Relaxed structures from a DFT study of the fcc Al(111) / CsCl-type IrAl(110) junction

They can include metastable forms and reference structures, such as a clean host or a free molecule. Learned potentials proposed many of the starting structures, and made any amorphous part.

One of the parted halves (35 Al and 35 Ir atoms), relaxed in r2SCAN with the first 28 atoms held:
70
Lattice="7.4031 0 0 2.5566 12.059 0 0 0 34" pbc="T T F"
Al 0.574 0.808 24.314
Ir 5.516 1.669 24.314
Al 3.054 2.531 24.314
Ir 7.996 3.392 24.314
Al 5.535 4.253 24.314
Ir 3.074 5.115 24.314
Al 8.015 5.976 24.314
Ir 5.554 6.837 24.314
Al 3.093 7.699 24.314
Ir 8.034 8.56 24.314
Al 5.573 9.421 24.314
Ir 3.112 10.283 24.314
Al 8.053 11.144 24.314
Ir 5.592 12.006 24.314
Al 4.276 0.808 26.424
Ir 1.814 1.669 26.424
Al 6.756 2.531 26.424
Ir 4.295 3.392 26.424
Al 1.833 4.253 26.424
Ir 6.775 5.115 26.424
Al 4.314 5.976 26.424
Ir 1.852 6.837 26.424
Al 6.794 7.699 26.424
Ir 4.333 8.56 26.424
Al 9.275 9.421 26.424
Ir 6.813 10.283 26.424
Al 4.352 11.144 26.424
Ir 9.294 12.006 26.424
Al 4.272 0.812 17.866
Al 6.752 2.535 17.866
Al 1.83 4.257 17.865
Al 4.311 5.98 17.866
Al 6.791 7.703 17.866
Al 9.272 9.425 17.866
Al 4.349 11.148 17.866
Ir 1.811 1.673 18.087
Ir 4.29 3.395 18.087
Ir 6.772 5.119 18.087
Ir 1.85 6.841 18.087
Ir 4.33 8.563 18.087
Ir 6.811 10.287 18.087
Ir 9.291 12.009 18.088
Al 0.572 0.811 20.067
Al 3.052 2.533 20.066
Al 5.532 4.256 20.066
Al 8.013 5.979 20.066
Al 3.091 7.701 20.067
Al 5.571 9.424 20.066
Al 8.051 11.147 20.067
Ir 5.513 1.672 20.152
Ir 7.994 3.395 20.152
Ir 3.071 5.117 20.152
Ir 5.552 6.84 20.152
Ir 8.033 8.563 20.152
Ir 3.11 10.285 20.152
Ir 5.59 12.008 20.152
Al 4.275 0.809 22.209
Ir 1.813 1.67 22.218
Al 6.755 2.532 22.209
Ir 4.293 3.393 22.218
Al 1.832 4.254 22.209
Ir 6.774 5.116 22.218
Al 4.313 5.977 22.209
Ir 1.851 6.839 22.218
Al 6.793 7.7 22.209
Ir 4.332 8.561 22.218
Al 9.274 9.423 22.209
Ir 6.812 10.284 22.218
Al 4.351 11.145 22.209
Ir 9.293 12.007 22.218
